Relaxed surfaces of ScSbPt (F-43m)

Miller indices refer to the conventional cell with roughly a = 6.3 Å. A slab's termination, or an adsorbate's site, needn't be the most stable one. Unless it was free, the lattice is the bulk crystal's, which may come from another functional.

A (110) slab (4 Pt, 4 Sb and 4 Sc atoms), relaxed in RPBE:
12
Lattice="4.5526 0 0 0 6.4384 0 0 0 21.7289" pbc="T T F"
Sb 0 3.287 7.255
Sc 0 0.037 7.573
Pt 2.276 1.607 7.639
Sc 2.276 3.191 9.683
Pt 0 4.821 9.737
Sb 2.276 6.373 9.75
Pt 2.276 1.601 11.992
Sb 0 3.154 11.979
Sc 0 6.41 12.046
Pt 0 4.826 14.09
Sc 2.276 3.256 14.156
Sb 2.276 0.068 14.474

A (110) slab with H added as an adsorbate (1 H, 8 Pt, 8 Sb and 8 Sc atoms), relaxed in RPBE with the first 12 atoms held:
25
Lattice="4.5526 6.4384 0 -4.5526 6.4384 0 0 0 21.7289" pbc="T T F"
Sb 0 3.287 6.005
Sb 0 9.725 6.005
Sc 0 0.037 6.323
Sc 0 6.475 6.323
Pt -2.276 8.045 6.389
Pt 2.276 8.045 6.389
Sc -2.276 9.629 8.433
Sc 2.276 9.629 8.433
Pt 0 4.821 8.487
Sb -2.276 6.373 8.5
Sb 2.276 6.373 8.5
Pt 0 11.259 8.487
Sb -0.001 3.135 10.748
Pt -2.264 8.025 10.748
Pt 2.265 8.024 10.748
Sb 0.001 9.617 10.703
Sc 0 6.406 10.801
Sc 0.004 12.843 10.805
Pt -0.011 4.812 12.838
Sc -2.239 9.637 12.96
Sc 2.244 9.621 12.97
Pt 0.048 11.167 12.969
Sb -2.32 6.447 13.163
Sb 2.305 6.458 13.171
H -0.391 9.933 14.105

A (110) slab with H added as an adsorbate (1 H, 8 Pt, 8 Sb and 8 Sc atoms), relaxed in RPBE with the first 12 atoms held:
25
Lattice="4.5526 6.4384 0 -4.5526 6.4384 0 0 0 21.7289" pbc="T T F"
Sb 0 3.287 6.005
Sb 0 9.725 6.005
Sc 0 0.037 6.323
Sc 0 6.475 6.323
Pt -2.276 8.045 6.389
Pt 2.276 8.045 6.389
Sc -2.276 9.629 8.433
Sc 2.276 9.629 8.433
Pt 0 4.821 8.487
Sb -2.276 6.373 8.5
Sb 2.276 6.373 8.5
Pt 0 11.259 8.487
Sb 0 3.18 10.693
Sc 0 6.412 10.797
Pt -2.293 8.026 10.751
Pt 2.293 8.026 10.751
Sb 0 9.571 10.753
Sc 0 12.834 10.811
Pt 0 11.233 12.848
Sc -2.221 3.18 12.972
Sc 2.221 3.18 12.972
Pt 0 4.735 12.952
Sb -2.241 6.442 13.168
Sb 2.241 6.442 13.168
H 0 3.38 14.035

A (100) slab (6 Pt, 6 Sb and 6 Sc atoms), relaxed in RPBE:
18
Lattice="6.4384 0 0 0 6.4384 0 0 0 24.5576" pbc="T T F"
Pt 1.61 4.829 7.909
Sb 3.341 0.121 8.947
Sb 6.316 3.098 8.947
Sc 6.419 0.019 9.15
Sc 3.239 3.201 9.15
Pt 1.61 1.61 10.707
Pt 4.829 4.829 10.711
Sc 3.213 0 12.279
Sb 6.436 0 12.279
Sc 0.006 3.219 12.279
Sb 3.222 3.219 12.279
Pt 4.829 1.61 13.847
Pt 1.61 4.829 13.85
Sc 3.239 3.238 15.408
Sc 6.419 6.42 15.408
Sb 6.316 3.341 15.61
Sb 3.341 6.317 15.61
Pt 1.61 1.61 16.648

A (100) slab with H added as an adsorbate (1 H, 6 Pt, 6 Sb and 6 Sc atoms), relaxed in RPBE with the first 11 atoms held:
19
Lattice="6.4384 0 0 0 6.4384 0 0 0 24.5576" pbc="T T F"
Pt 1.61 4.829 6.659
Sb 3.341 0.121 7.697
Sb 6.316 3.098 7.697
Sc 6.419 0.019 7.9
Sc 3.239 3.201 7.9
Pt 1.61 1.61 9.457
Pt 4.829 4.829 9.461
Sc 3.213 0 11.029
Sb 6.436 0 11.029
Sc 0.006 3.219 11.029
Sb 3.222 3.219 11.029
Pt 4.845 1.607 12.607
Pt 1.606 4.845 12.61
Sc 6.436 6.437 14.201
Sc 3.332 3.334 14.273
Sb 6.393 3.279 14.27
Sb 3.277 6.396 14.273
Pt 1.728 1.729 15.476
H 2.838 2.879 16.257

A (100) slab with H added as an adsorbate (1 H, 6 Pt, 6 Sb and 6 Sc atoms), relaxed in RPBE with the first 11 atoms held:
19
Lattice="6.4384 0 0 0 6.4384 0 0 0 24.5576" pbc="T T F"
Pt 1.61 4.829 6.659
Sb 3.341 0.121 7.697
Sb 6.316 3.098 7.697
Sc 6.419 0.019 7.9
Sc 3.239 3.201 7.9
Pt 1.61 1.61 9.457
Pt 4.829 4.829 9.461
Sc 3.213 0 11.029
Sb 6.436 0 11.029
Sc 0.006 3.219 11.029
Sb 3.222 3.219 11.029
Pt 4.833 1.617 12.609
Pt 1.604 4.822 12.613
Sc 0.037 0.028 14.22
Sc 3.187 3.175 14.219
Sb 6.339 3.317 14.294
Sb 3.273 6.385 14.298
Pt 1.617 1.576 15.68
H 1.007 2.134 17.079

A (100) slab with H added as an adsorbate (1 H, 6 Pt, 6 Sb and 6 Sc atoms), relaxed in RPBE with the first 11 atoms held:
19
Lattice="6.4384 0 0 0 6.4384 0 0 0 24.5576" pbc="T T F"
Pt 1.61 4.829 6.659
Sb 3.341 0.121 7.697
Sb 6.316 3.098 7.697
Sc 6.419 0.019 7.9
Sc 3.239 3.201 7.9
Pt 1.61 1.61 9.457
Pt 4.829 4.829 9.461
Sc 3.213 0 11.029
Sb 6.436 0 11.029
Sc 0.006 3.219 11.029
Sb 3.222 3.219 11.029
Pt 4.829 1.61 12.605
Pt 1.61 4.829 12.608
Sc 0.035 0.036 14.222
Sc 3.184 3.183 14.222
Sb 6.369 3.288 14.296
Sb 3.288 6.37 14.296
Pt 1.61 1.61 15.645
H 1.61 1.61 17.279
